Relaxed point defects in CuTh2Nb3O12 (C2/c)

Each is one defect in a periodic cell, named by the atoms that it adds and removes. Nearby atoms may have rearranged, and its site needn't be the most stable one. Unless it was free, the lattice is the bulk crystal's, which may come from another functional.

Cu in place of one Th atom (Cu7Nb18O72Th11, charge -3), loosely relaxed in r2SCAN:
108
Lattice="0 11.2424 0 2.7814 0 -11.7024 -10.7208 5.6212 -0.1105" pbc="T T T"
O -3.774 7.97 -11.234
O -7.3 13.664 -11.173
O -0.084 2.309 -11.087
Nb -5.349 6.839 -10.963
O -6.924 11.03 -11.012
O -3.353 5.326 -10.928
Nb 1.977 6.805 -10.858
Nb -1.514 12.357 -10.863
O -6.58 8.202 -10.837
O 0.116 10.81 -10.826
O -6.913 5.234 -10.733
Th -1.677 7.071 -10.686
O -3.568 10.812 -10.678
Th -5.159 12.699 -10.726
O -0.086 5.204 -10.638
O -3.004 13.508 -10.601
O 0.503 7.934 -10.527
Cu 1.246 1.362 -9.916
O -1.829 8.982 -9.212
O -5.304 14.618 -9.188
O -5.193 6.23 -9.111
Cu -7.218 8.655 -9.097
O 1.57 3.362 -9.042
O 1.911 6.127 -9.04
O -1.647 11.741 -9.005
Cu -3.256 3.534 -8.872
Cu 0.218 9.179 -8.856
Nb -6.771 15.785 -8.911
Nb 0.218 4.553 -8.781
Nb -3.243 10.16 -8.828
O -8.462 6.063 -8.676
O -4.89 11.752 -8.604
O -8.131 14.535 -8.555
O -1.383 6.193 -8.544
O -4.568 8.921 -8.453
O -1.233 3.379 -8.425
O -7.063 7.991 -7.202
O 0.11 8.019 -7.109
Th -8.476 12.71 -7.055
O -6.521 5.267 -7.041
Th -4.89 7.107 -7.014
O -2.996 10.886 -6.955
O -3.484 13.596 -7.048
O 0.532 5.302 -6.913
Nb -8.492 6.769 -6.902
Th -1.327 12.723 -6.943
Nb -4.902 12.397 -6.779
O -3.142 5.412 -6.706
Nb -1.304 6.808 -6.716
O -6.754 11.036 -6.748
O 0.382 11.005 -6.712
O 0.792 2.402 -6.455
O -2.748 8.04 -6.479
O -6.339 13.644 -6.535
O -8.727 14.486 -5.371
O -1.58 3.26 -5.26
O -5.159 8.866 -5.334
O -8.316 5.885 -5.173
Nb -6.6 10.103 -5.07
O -4.756 11.507 -5.067
Nb -3.017 4.499 -5.004
O -1.174 5.91 -4.994
Nb 0.56 10.117 -4.996
Th -6.601 4.185 -4.876
O -8.517 11.626 -4.854
O -4.909 6.001 -4.833
O -8.021 8.893 -4.771
Th -3.02 9.803 -4.809
O -1.354 11.604 -4.777
O -4.454 3.306 -4.731
Th 0.548 4.177 -4.74
O -0.849 8.892 -4.693
O -3.222 7.881 -3.362
O -6.803 13.53 -3.388
O 0.29 2.255 -3.338
O -6.571 10.74 -3.257
O -3.001 5.095 -3.169
O 0.619 10.748 -3.185
Cu -8.287 7.712 -3.075
Nb -4.643 6.711 -2.973
Cu -1.105 7.805 -2.95
Nb -8.229 12.352 -2.99
Cu -4.7 13.373 -2.995
Nb -1.139 1.091 -2.891
O -6.281 5.124 -2.788
O -6.037 7.914 -2.686
O -2.768 10.702 -2.741
O -9.832 10.752 -2.746
O -2.595 2.247 -2.631
O -9.614 13.553 -2.646
O -8.363 8.927 -1.435
O -4.875 3.274 -1.227
O -1.269 8.827 -1.186
O -7.832 11.679 -1.167
O -4.4 5.984 -1.134
Th -6.248 9.778 -1.147
O -0.907 11.507 -1.146
Th -9.882 15.49 -1.146
Th -2.699 4.093 -1.042
O -8.123 5.926 -0.996
O -0.592 3.212 -0.868
Nb -6.297 4.493 -0.936
Nb -9.868 9.979 -0.934
Nb -2.683 10.075 -0.866
O -4.514 11.479 -0.874
O -1.026 5.849 -0.798
O -4.146 8.805 -0.692
O -7.738 14.513 -0.677

Cu in place of one Nb atom (Cu7Nb17O72Th12, charge -4), loosely relaxed in r2SCAN:
108
Lattice="0 11.2424 0 2.7814 0 -11.7024 -10.7208 5.6212 -0.1105" pbc="T T T"
O -0.007 2.455 -11.222
O -3.761 7.966 -11.166
O -7.338 13.619 -11.207
O -6.946 10.983 -10.961
O -3.359 5.395 -10.919
Nb -5.208 6.742 -10.92
Nb 1.966 6.748 -10.857
Cu -1.694 12.715 -10.882
O -3.276 13.999 -10.845
O -7.134 5.241 -10.691
Th -1.633 7.055 -10.667
O -3.877 10.7 -10.677
O 0.522 10.727 -10.743
Th -5.134 12.744 -10.724
Th 1.867 1.48 -10.636
O 0.088 5.238 -10.612
O -6.623 7.946 -10.642
O 0.52 7.895 -10.499
O -1.875 8.965 -9.191
O -5.585 14.533 -9.195
O 1.866 3.387 -9.085
O -5.222 6.115 -9.066
O -1.955 11.778 -9.059
Cu -3.104 3.23 -8.961
O 1.995 6.146 -8.995
Cu -6.726 9.137 -8.897
Cu 0.327 9.227 -8.883
Nb -3.242 10.223 -8.877
Nb 0.407 4.517 -8.792
Nb -6.887 15.795 -8.847
O -8.505 6.168 -8.612
O -4.966 11.798 -8.564
O -0.981 3.301 -8.462
O -1.344 6.101 -8.54
O -8.333 14.636 -8.485
O -4.711 8.991 -8.403
O -3.48 13.652 -7.164
O -7.06 7.984 -7.077
O 0.09 7.985 -7.089
Th -1.348 12.635 -7.07
O -6.606 5.277 -6.982
Th -4.909 7.121 -6.992
Th -8.469 12.732 -7.031
O 0.632 5.252 -6.939
O -3.082 10.9 -6.914
Nb -8.474 6.781 -6.795
Nb -4.901 12.442 -6.764
O -3.198 5.419 -6.698
Nb -1.338 6.798 -6.748
O -6.734 11.04 -6.739
O 0.392 10.959 -6.733
O 0.791 2.374 -6.464
O -2.772 8.035 -6.488
O -6.359 13.672 -6.521
O -1.59 3.221 -5.335
O -5.172 8.893 -5.285
O -8.749 14.48 -5.339
O -8.371 5.874 -5.077
O -1.158 5.868 -5.064
Nb -3.026 4.446 -5.043
Nb -6.605 10.132 -5.038
Nb 0.521 10.091 -5.003
O -4.779 11.561 -5.015
O -8.515 11.614 -4.87
O -4.468 3.255 -4.768
Th 0.532 4.142 -4.795
Th -6.618 4.198 -4.778
O -5.004 5.998 -4.8
O -8.026 8.907 -4.755
Th -3.046 9.821 -4.778
O -1.333 11.601 -4.845
O -0.893 8.874 -4.697
O -3.317 7.876 -3.352
O -6.848 13.493 -3.414
O 0.333 2.258 -3.339
O -3.009 5.089 -3.242
O -6.593 10.734 -3.217
O 0.528 10.719 -3.172
Nb -1.105 1.07 -2.969
Cu -8.225 7.802 -3.011
Nb -8.292 12.356 -3.012
Cu -4.676 13.309 -3.033
Nb -4.699 6.657 -2.912
Cu -1.227 7.85 -2.918
O -9.863 10.727 -2.821
O -2.496 2.286 -2.702
O -6.256 5.024 -2.665
O -2.629 10.738 -2.748
O -9.715 13.522 -2.725
O -6.091 7.861 -2.58
O -4.833 3.242 -1.372
O -8.394 8.913 -1.291
O -1.363 8.924 -1.223
O -7.99 11.627 -1.188
Th -9.991 15.392 -1.158
Th -2.7 4.078 -1.082
O -4.275 5.982 -1.092
Th -6.214 9.83 -1.073
O -0.83 11.674 -1.102
Nb -9.829 10.097 -0.971
O -8.149 5.789 -0.878
O -0.966 5.859 -0.855
O -4.452 11.33 -0.874
O -7.887 14.39 -0.871
Nb -6.326 4.254 -0.769
Nb -2.827 10.209 -0.764
O -0.51 3.219 -0.685
O -4.142 8.786 -0.588

Cu in place of one Nb atom (Cu7Nb17O72Th12, charge -3, atomic moments summing to 1 μB), loosely relaxed in r2SCAN:
108
Lattice="0 11.2424 0 2.7814 0 -11.7024 -10.7208 5.6212 -0.1105" pbc="T T T"
O -0.021 2.445 -11.226
O -3.755 7.953 -11.164
O -7.347 13.614 -11.207
O -6.947 10.975 -10.953
O -3.345 5.358 -10.923
Nb -5.206 6.736 -10.917
Nb 1.953 6.751 -10.859
Cu -1.673 12.706 -10.852
O -3.232 13.923 -10.805
O -7.146 5.248 -10.689
Th -1.627 7.045 -10.665
O -3.871 10.703 -10.673
O 0.493 10.749 -10.742
Th -5.16 12.73 -10.714
Th 1.879 1.492 -10.639
O 0.094 5.238 -10.612
O -6.613 7.951 -10.636
O 0.512 7.902 -10.5
O -1.873 8.979 -9.186
O -5.603 14.524 -9.195
O 1.889 3.4 -9.087
O -5.213 6.107 -9.069
O -1.957 11.805 -9.085
Cu -3.043 3.242 -8.958
O 1.999 6.151 -8.998
Cu -6.729 9.179 -8.904
Cu 0.324 9.269 -8.895
Nb -3.257 10.215 -8.873
Nb 0.417 4.518 -8.791
Nb -6.897 15.79 -8.848
O -8.515 6.174 -8.617
O -4.965 11.795 -8.557
O -0.97 3.293 -8.473
O -1.336 6.094 -8.537
O -8.355 14.647 -8.493
O -4.73 8.999 -8.427
O -3.474 13.657 -7.166
O -7.058 7.99 -7.096
O 0.086 7.985 -7.089
Th -1.343 12.629 -7.065
O -6.612 5.28 -6.986
Th -4.913 7.111 -6.985
Th -8.476 12.735 -7.032
O 0.643 5.247 -6.943
O -3.061 10.895 -6.928
Nb -8.474 6.786 -6.798
Nb -4.905 12.462 -6.761
O -3.205 5.415 -6.699
Nb -1.343 6.802 -6.747
O -6.737 11.045 -6.742
O 0.39 10.958 -6.733
O 0.79 2.375 -6.466
O -2.782 8.035 -6.501
O -6.366 13.685 -6.526
O -1.588 3.216 -5.337
O -5.172 8.897 -5.292
O -8.75 14.479 -5.334
Nb -3.028 4.436 -5.05
O -8.37 5.879 -5.082
O -1.16 5.869 -5.07
Nb -6.609 10.133 -5.043
Nb 0.518 10.086 -5.002
O -4.77 11.569 -5.029
O -8.514 11.617 -4.866
O -4.474 3.248 -4.77
Th 0.534 4.145 -4.795
Th -6.625 4.2 -4.778
O -5.015 6 -4.797
O -8.025 8.905 -4.759
Th -3.051 9.821 -4.781
O -1.337 11.599 -4.842
O -0.899 8.873 -4.699
O -6.846 13.504 -3.392
O 0.329 2.258 -3.336
O -3.305 7.873 -3.35
O -3.011 5.084 -3.249
O -6.587 10.74 -3.223
O 0.53 10.718 -3.173
Nb -1.106 1.071 -2.964
Cu -8.224 7.797 -3.015
Nb -8.289 12.356 -3.008
Cu -4.678 13.311 -3.034
Nb -4.694 6.664 -2.915
Cu -1.248 7.835 -2.914
O -9.868 10.726 -2.819
O -2.499 2.287 -2.701
O -6.261 5.026 -2.652
O -2.639 10.736 -2.744
O -9.711 13.521 -2.716
O -6.09 7.866 -2.588
O -4.827 3.228 -1.359
O -8.394 8.908 -1.29
O -1.362 8.924 -1.213
O -7.994 11.621 -1.184
Th -9.979 15.386 -1.159
Th -2.697 4.087 -1.086
O -4.267 5.986 -1.098
Th -6.214 9.831 -1.082
O -0.831 11.666 -1.098
Nb -9.826 10.096 -0.972
O -8.148 5.784 -0.871
O -0.968 5.86 -0.86
O -4.462 11.336 -0.861
Nb -6.317 4.252 -0.788
Nb -2.83 10.199 -0.77
O -7.871 14.388 -0.824
O -0.513 3.22 -0.684
O -4.146 8.784 -0.592

Th in place of one O atom (Cu6Nb18O71Th13, charge +2), loosely relaxed in r2SCAN:
108
Lattice="0 11.2424 0 2.7814 0 -11.7024 -10.7208 5.6212 -0.1105" pbc="T T T"
O -3.766 8.062 -11.175
O -7.353 13.71 -11.157
O -0.155 2.409 -11.136
O -6.994 11.078 -10.96
O -3.391 5.415 -10.937
Nb 2.025 6.744 -10.916
Nb -5.186 6.806 -10.91
O 0.295 10.978 -10.866
Nb -1.618 12.458 -10.876
Th -1.7 7.071 -10.789
Th 2.009 1.568 -10.686
O 0.059 5.261 -10.652
O -3.532 10.94 -10.659
Th -5.204 12.759 -10.688
O -7.214 5.305 -10.635
O -6.585 8.052 -10.637
O 0.515 8.061 -10.491
O -3.038 13.618 -10.528
O -1.894 9.038 -9.234
O -5.323 14.643 -9.205
O 1.705 3.281 -9.103
O -5.225 6.15 -9.077
O -1.412 11.71 -9.05
O 1.977 6.13 -9.003
Cu -6.875 9.078 -8.908
Cu -3.254 3.578 -8.812
Nb 0.301 4.48 -8.799
Cu 0.28 7.168 -8.779
Th 0.262 9.92 -8.812
Nb -3.399 10.2 -8.816
Nb -6.767 15.816 -8.836
O -1.419 6.137 -8.583
O -4.873 11.792 -8.591
O -1.172 3.359 -8.495
O -4.742 8.977 -8.521
O -8.29 14.705 -8.46
O -7.111 7.978 -7.252
O 0.074 8.058 -7.067
O -6.623 5.309 -6.993
O 0.542 5.264 -6.953
Th -4.963 7.119 -6.962
O -2.971 10.911 -7.024
O -3.486 13.676 -7.047
Th -1.33 1.595 -6.911
Nb -8.492 6.727 -6.903
Th -8.404 12.692 -6.914
O 0.317 10.968 -6.791
O -3.154 5.436 -6.701
Nb -1.415 6.756 -6.679
O -6.689 11.059 -6.747
Nb -4.896 12.459 -6.74
O -6.341 13.709 -6.553
O -2.792 8.065 -6.541
O 0.765 2.406 -6.401
O -5.142 8.894 -5.332
O -8.75 14.439 -5.335
O -1.592 3.274 -5.216
O -8.41 5.821 -5.114
O -4.695 11.558 -5.062
Nb -3.072 4.47 -4.998
O -1.176 5.922 -5.007
Nb -6.569 10.139 -5.032
Nb 0.574 10.148 -4.953
O -8.465 11.625 -4.851
Th -6.671 4.212 -4.818
Th 0.574 4.153 -4.785
O -4.973 6.018 -4.825
O -7.969 8.925 -4.762
Th -2.976 9.803 -4.845
O -1.31 11.64 -4.813
O -4.501 3.295 -4.687
O -0.852 8.889 -4.636
O 0.36 2.313 -3.261
O -3.278 7.948 -3.341
O -6.819 13.564 -3.334
O -3.04 5.159 -3.211
O -6.546 10.798 -3.218
O 0.477 10.761 -3.111
Nb -1.064 1.135 -2.957
Nb -4.679 6.767 -2.998
Cu -8.217 7.804 -3.047
Nb -8.236 12.383 -2.985
Cu -4.662 13.382 -2.964
Cu -1.058 7.779 -2.928
O -9.839 10.795 -2.82
O -2.723 10.767 -2.757
O -6.35 5.159 -2.726
O -2.508 2.303 -2.607
O -6.089 7.943 -2.627
O -9.633 13.572 -2.619
O -8.43 8.934 -1.321
O -4.877 3.272 -1.214
O -4.396 5.999 -1.151
O -1.318 8.885 -1.206
Th -9.883 15.452 -1.158
Th -2.7 4.167 -1.136
Th -6.293 9.842 -1.143
O -7.965 11.642 -1.136
O -0.871 11.641 -1.084
Nb -9.842 10.142 -1.003
Nb -2.709 10.122 -0.966
Nb -6.301 4.472 -0.939
O -8.198 5.9 -0.875
O -1.005 5.901 -0.919
O -4.515 11.54 -0.854
O -4.158 8.891 -0.674
O -7.747 14.497 -0.66
O -0.577 3.265 -0.605

Th in place of one O atom (Cu6Nb18O71Th13, charge +4), loosely relaxed in r2SCAN:
108
Lattice="0 11.2424 0 2.7814 0 -11.7024 -10.7208 5.6212 -0.1105" pbc="T T T"
O -3.761 8.068 -11.179
O -0.153 2.423 -11.137
O -7.357 13.686 -11.14
O -6.992 11.055 -10.988
O -3.397 5.416 -10.944
Nb 2.012 6.737 -10.889
Nb -5.184 6.822 -10.92
O 0.316 10.982 -10.868
Nb -1.609 12.469 -10.864
Th -1.707 7.07 -10.79
Th 2.007 1.585 -10.72
O -3.523 10.931 -10.653
Th -5.204 12.723 -10.699
O -7.243 5.3 -10.605
O 0.074 5.258 -10.635
O -6.596 8.057 -10.638
O 0.518 8.054 -10.502
O -3.04 13.615 -10.519
O -1.877 9.033 -9.225
O -5.352 14.601 -9.184
O 1.709 3.273 -9.104
O -5.232 6.139 -9.086
O 2.016 6.118 -8.995
O -1.389 11.71 -9.035
Cu -6.905 9.061 -8.888
Cu -3.268 3.562 -8.81
Nb 0.291 4.455 -8.793
Cu 0.304 7.157 -8.792
Th 0.273 9.918 -8.806
Nb -3.395 10.184 -8.817
Nb -6.735 15.808 -8.846
O -1.415 6.123 -8.59
O -4.877 11.771 -8.587
O -1.175 3.337 -8.49
O -4.736 8.959 -8.525
O -8.278 14.714 -8.46
O -7.088 7.992 -7.194
O 0.077 8.053 -7.086
O -3.507 13.676 -7.053
O -6.665 5.337 -7.02
O 0.538 5.258 -6.958
Th -4.932 7.115 -6.971
O -2.961 10.9 -7.022
Th -8.404 12.701 -6.906
Th -1.386 12.822 -6.897
Nb -8.496 6.798 -6.83
O 0.378 10.977 -6.765
O -3.147 5.429 -6.711
Nb -1.413 6.747 -6.697
O -6.706 11.063 -6.732
Nb -4.917 12.452 -6.744
O 0.76 2.407 -6.49
O -2.773 8.059 -6.534
O -6.347 13.717 -6.538
O -5.144 8.887 -5.326
O -8.755 14.493 -5.319
O -1.59 3.269 -5.219
O -8.403 5.898 -5.105
O -4.697 11.557 -5.069
Nb -3.068 4.471 -4.997
O -1.173 5.93 -5.014
Nb -6.578 10.123 -5.032
Nb 0.544 10.137 -4.924
Th -6.651 4.229 -4.814
Th 0.562 4.173 -4.778
O -4.963 6.019 -4.832
O -7.999 8.93 -4.761
Th -3.011 9.814 -4.836
O -8.505 11.642 -4.837
O -1.288 11.63 -4.799
O -4.495 3.3 -4.681
O -0.858 8.905 -4.67
O 0.368 2.308 -3.275
O -3.248 7.945 -3.337
O -6.836 13.584 -3.331
O -3.025 5.167 -3.217
O -6.551 10.808 -3.234
Cu -8.206 7.744 -3.057
O 0.546 10.755 -3.118
Nb -4.67 6.778 -3.002
Cu -1.092 7.734 -2.958
Nb -8.241 12.398 -2.989
Cu -4.671 13.383 -2.964
Nb -1.069 1.158 -2.949
O -9.882 10.777 -2.798
O -2.736 10.783 -2.751
O -6.357 5.17 -2.723
O -2.502 2.319 -2.616
O -6.081 7.954 -2.646
O -9.666 13.557 -2.636
O -8.41 8.916 -1.316
O -4.878 3.279 -1.218
O -4.388 6.01 -1.158
O -1.313 8.895 -1.224
Th -6.27 9.851 -1.157
O -7.973 11.629 -1.152
Th -2.716 4.188 -1.138
O -0.85 11.641 -1.1
Th -9.881 15.427 -1.145
Nb -9.821 10.106 -1.013
Nb -2.7 10.125 -0.968
Nb -6.308 4.467 -0.94
O -8.22 5.902 -0.865
O -1.004 5.941 -0.884
O -4.512 11.556 -0.837
O -0.577 3.275 -0.654
O -4.146 8.902 -0.675
O -7.753 14.488 -0.659

Th in place of one O atom (Cu6Nb18O71Th13, charge +6), loosely relaxed in r2SCAN:
108
Lattice="0 11.2424 0 2.7814 0 -11.7024 -10.7208 5.6212 -0.1105" pbc="T T T"
O -2.777 13.484 -11.728
O -6.527 10.982 -11.249
O -7.234 13.632 -11.243
O -0.212 2.335 -11.002
O -3.844 8.061 -11.043
O -3.494 5.434 -10.931
Nb -1.568 12.226 -10.88
Nb -5.338 6.887 -10.827
Nb 1.935 6.907 -10.84
O 0.035 10.894 -10.834
Th -5.042 12.89 -10.841
O -6.722 8.137 -10.731
O -3.53 10.953 -10.742
O -7.108 5.344 -10.648
Th 1.884 1.44 -10.492
O -0.041 5.249 -10.52
Th -1.685 7.06 -10.538
O 0.452 8.017 -10.476
O -5.331 14.714 -9.32
O -1.982 9.051 -9.157
O 1.848 3.393 -9.058
O 2.099 6.152 -9.114
O -1.927 11.927 -9.054
O -5.285 6.276 -9.028
Cu 0.038 9.167 -8.763
Nb -3.442 10.202 -8.833
Nb -6.842 15.791 -8.812
Nb 0.371 4.522 -8.724
Cu -6.902 9.259 -8.746
O -4.943 11.862 -8.706
O -8.17 14.544 -8.582
O -8.514 6.102 -8.531
O -1.383 6.132 -8.467
O -4.888 9.056 -8.463
O -0.935 3.283 -8.393
Cu -3.945 4.15 -8.17
O 0.135 8.047 -7.094
Th -8.428 12.711 -7.056
O -3.494 13.633 -7.127
O -6.598 5.298 -6.95
O -3.149 10.9 -6.982
Th -1.334 12.753 -6.976
O 0.625 5.326 -6.916
Th -4.972 7.189 -6.93
O -7.122 8.014 -6.941
O -3.297 5.349 -6.791
Nb -4.901 12.421 -6.848
Nb -8.491 6.761 -6.707
Nb -1.294 6.889 -6.727
O -6.684 11.039 -6.691
O 0.334 11.012 -6.587
O -6.308 13.723 -6.591
O -2.82 8.03 -6.489
O 0.802 2.385 -6.319
O -1.617 3.296 -5.35
O -8.73 14.492 -5.394
O -5.182 8.888 -5.232
Nb -3.01 4.57 -5.059
O -8.324 5.837 -4.982
O -1.275 5.896 -5.042
Nb -6.618 10.121 -4.983
Nb 0.573 10.08 -4.953
O -4.717 11.67 -4.982
Th -6.585 4.155 -4.899
Th -3.056 9.793 -4.823
O -8.55 11.556 -4.831
O -4.396 3.262 -4.7
Th 0.505 4.168 -4.743
O -4.846 5.924 -4.723
O -0.911 8.929 -4.723
O -1.577 11.777 -4.717
O -8.048 8.938 -4.556
Cu -3.12 12.99 -4.386
O -7.044 13.43 -3.675
Cu -7.678 7.645 -3.231
O -3.283 7.939 -3.236
O -6.225 10.667 -3.169
O -0.072 2.5 -3.123
O -2.926 5.099 -3.099
O 0.368 10.86 -3.136
Cu -1.187 7.866 -2.97
Nb -8.576 12.364 -3.023
Nb -4.366 6.489 -2.891
Nb -1.148 1.057 -2.794
O -9.838 13.677 -2.761
O -9.851 10.81 -2.656
O -2.721 10.617 -2.648
Th -5.26 12.905 -2.457
O -2.861 2.14 -2.357
O -5.524 4.041 -2.421
O -6.292 6.658 -2.391
O -8.425 8.882 -1.462
O -7.512 11.99 -1.42
O -1.316 8.743 -1.101
Th -9.958 15.487 -1.12
Nb -6.543 5.022 -1.042
O -4.343 5.851 -0.962
Th -6.387 9.69 -1.019
O -0.927 11.559 -0.954
Th -2.73 4.142 -0.892
O -8.284 6.042 -0.942
Nb -9.934 9.885 -0.896
Nb -2.787 9.904 -0.857
O -4.544 11.268 -0.948
O -7.757 14.758 -0.87
O -0.991 5.732 -0.67
O -4.263 8.673 -0.697
O -0.739 3.117 -0.51

Th in place of one O atom (Cu6Nb18O71Th13, charge -2), loosely relaxed in r2SCAN:
108
Lattice="0 11.2424 0 2.7814 0 -11.7024 -10.7208 5.6212 -0.1105" pbc="T T T"
O -0.105 2.341 -11.343
O -3.751 7.878 -11.153
O -7.304 13.755 -11.057
O -2.975 13.39 -10.98
O -7.023 11.148 -10.865
Nb -1.29 12.151 -10.884
O -3.339 5.262 -10.837
Nb -5.169 6.611 -10.833
Nb 1.972 6.91 -10.791
Th 2.08 1.542 -10.659
O -7.003 5.263 -10.664
O 0.509 10.955 -10.711
O 0.077 5.232 -10.632
Th -1.631 6.992 -10.598
O -6.472 7.952 -10.605
O -3.711 10.686 -10.63
Th -5.221 12.715 -10.555
O 0.461 7.983 -10.359
Cu -2.982 3.156 -9.172
O -5.417 14.561 -9.164
O 1.875 3.399 -9.121
O -2.047 8.791 -9.076
O -1.752 11.619 -9.056
O -5.198 6.081 -8.962
O 1.907 6.182 -8.971
Cu -6.832 9.191 -8.873
Nb 0.391 4.512 -8.786
Nb -3.348 10.101 -8.79
Nb -6.81 15.761 -8.81
O -8.428 6.121 -8.662
Cu 0.48 9.214 -8.748
O -0.969 3.203 -8.602
O -1.284 6.043 -8.521
O -4.966 11.74 -8.516
O -8.223 14.582 -8.455
O -4.846 8.997 -8.417
O -3.445 13.591 -7.291
O 0.085 7.975 -7.107
O 0.667 5.16 -6.957
O -6.626 5.26 -6.951
O -7.119 7.97 -7.046
Th -1.34 12.634 -7.01
Th -8.484 12.655 -6.982
Th -4.979 7.147 -6.927
O -3.044 10.875 -6.928
O -3.216 5.478 -6.816
Nb -8.49 6.705 -6.834
Nb -1.405 6.881 -6.78
O 0.38 10.934 -6.791
O -6.707 11.049 -6.667
Nb -4.89 12.482 -6.717
O -6.374 13.671 -6.555
O 0.783 2.327 -6.509
O -2.86 8.084 -6.466
O -1.622 3.242 -5.422
O -8.817 14.467 -5.429
Nb -2.996 4.551 -5.169
O -1.204 5.878 -5.165
O -5.183 8.935 -5.221
O -8.406 5.833 -5.106
Nb 0.484 10.075 -5.029
O -4.728 11.603 -5.005
O -4.427 3.277 -4.948
Th 0.529 4.05 -4.857
Nb -6.628 10.174 -4.942
O -8.601 11.492 -4.882
Th -6.673 4.118 -4.815
O -4.894 5.995 -4.834
O -1.329 11.605 -4.826
O -7.984 8.903 -4.685
O -0.949 8.883 -4.743
Th -3.057 9.865 -4.747
O -7.272 13.549 -3.504
O 0.453 2.138 -3.419
O -2.997 5.101 -3.284
O -3.253 7.928 -3.266
O 0.537 10.644 -3.179
O -6.554 10.83 -3.114
Cu -4.24 3.269 -2.957
Nb -4.658 6.695 -2.983
Cu -8.256 7.617 -3.044
Nb -8.827 12.136 -2.97
Nb -1.012 1.064 -2.92
O -6.464 5.302 -2.858
O 0.424 4.97 -2.786
Cu -1.312 7.872 -2.79
O -6.048 7.916 -2.652
O -2.561 10.776 -2.652
O -2.261 2.439 -2.63
O -10.026 13.476 -2.637
Th -6.079 12.982 -1.73
O -8.485 8.939 -1.427
O -0.612 0.51 -1.071
Th -2.441 4.264 -1.084
O -4.359 5.945 -1.135
O -7.973 11.607 -1.073
Th -9.866 15.403 -1.135
Nb -6.238 4.679 -1.036
O -1.29 8.97 -0.995
Th -6.343 9.555 -1.04
Nb -9.716 10.317 -0.971
O -4.613 11.345 -1.01
O -8.171 5.856 -0.9
O -0.975 6.073 -0.819
Nb -2.848 10.146 -0.766
O -7.746 14.427 -0.755
O -0.483 3.38 -0.474
O -4.18 8.775 -0.491

Th in place of one O atom (Cu6Nb18O71Th13, charge -4, atomic moments summing to 1.7 μB), loosely relaxed in r2SCAN:
108
Lattice="0 11.2424 0 2.7814 0 -11.7024 -10.7208 5.6212 -0.1105" pbc="T T T"
O -0.094 2.412 -11.293
O -3.845 7.856 -11.227
O -7.338 13.694 -11.125
O -7.034 11.08 -10.98
Nb -1.368 12.181 -11.009
O -3.379 5.161 -10.898
Nb -5.375 6.533 -10.86
Nb 1.966 6.846 -10.92
O 0.52 10.983 -10.753
Th 2.016 1.63 -10.696
O 0.067 5.261 -10.659
O -7.281 5.353 -10.707
Th -1.872 7.011 -10.699
Th -5.118 12.682 -10.721
O -3.026 13.399 -10.711
O -3.663 10.707 -10.639
O -6.571 7.986 -10.5
O 0.429 8.017 -10.451
O 1.818 3.396 -9.154
O -5.363 14.507 -9.224
O -1.923 8.898 -9.109
Cu -3.107 3.243 -9.045
O 1.996 6.197 -9.035
O -1.499 11.535 -9.031
Nb -6.484 4.717 -8.927
O -4.984 6.192 -8.912
Cu -6.761 9.221 -8.896
Nb 0.344 4.481 -8.815
Th 0.385 9.857 -8.783
Nb -3.322 10.194 -8.783
Cu 0.179 7.122 -8.729
O -1.021 3.214 -8.596
O -4.83 11.782 -8.573
O -1.409 5.984 -8.543
O -8.257 14.733 -8.451
O -4.724 9.039 -8.398
O -7.149 8.004 -7.318
O -3.429 13.665 -7.203
Th -1.279 1.537 -6.967
O 0.664 5.187 -6.987
O -6.652 5.373 -6.977
O 0.088 8.016 -7.035
Th -8.426 12.805 -6.97
Nb -8.443 6.69 -6.922
Th -4.989 7.203 -6.889
O -2.975 10.926 -6.934
O -6.675 11.149 -6.777
Nb -4.868 12.529 -6.761
O -3.363 5.452 -6.745
O 0.349 10.897 -6.743
Nb -1.621 6.62 -6.627
O -6.315 13.762 -6.562
O 0.772 2.359 -6.412
O -2.809 8.071 -6.312
O -1.529 3.27 -5.401
O -5.147 9.044 -5.31
O -8.717 14.454 -5.28
O -8.442 5.819 -5.059
Nb -2.803 4.661 -4.998
Nb -6.591 10.256 -5.034
O -4.706 11.689 -5.032
Th -6.55 4.255 -4.853
O -0.977 5.866 -4.885
Nb 0.611 10.135 -4.918
O -8.437 11.663 -4.87
O -4.418 3.455 -4.792
Th 0.603 4.13 -4.84
O -5.102 6.214 -4.773
O -7.925 8.967 -4.846
Th -2.992 9.911 -4.754
O -1.258 11.674 -4.814
O -0.862 8.95 -4.553
O -6.831 13.572 -3.391
O 0.469 2.282 -3.304
O -3.139 5.322 -3.171
O -3.455 8.126 -3.222
O -6.599 10.79 -3.199
Cu -8.252 7.69 -3.087
O 0.506 10.765 -3.097
Cu -4.652 13.591 -3.125
Nb -8.232 12.399 -2.999
Nb -1.035 1.175 -2.938
Nb -4.745 6.776 -2.931
O -9.854 10.795 -2.853
Cu -1.266 8.056 -2.817
O -2.342 2.516 -2.729
O -6.277 5.105 -2.731
O -2.657 10.937 -2.723
O -6.28 7.857 -2.623
O -9.624 13.575 -2.638
O -4.857 3.266 -1.349
O -8.557 8.898 -1.248
O -8.037 11.583 -1.161
O -0.738 0.57 -1.103
Th -2.762 4.22 -1.137
O -4.447 6.023 -1.081
O -1.367 8.97 -1.063
Th -6.374 9.697 -1.099
Th -10.008 15.412 -1.139
Nb -9.866 10.201 -1.033
O -4.83 11.461 -1.045
Nb -6.377 4.35 -0.929
O -8.12 5.673 -0.933
O -1.013 6.013 -0.913
Nb -3.001 10.297 -0.872
O -7.799 14.341 -0.746
O -0.598 3.372 -0.632
O -4.28 8.842 -0.525
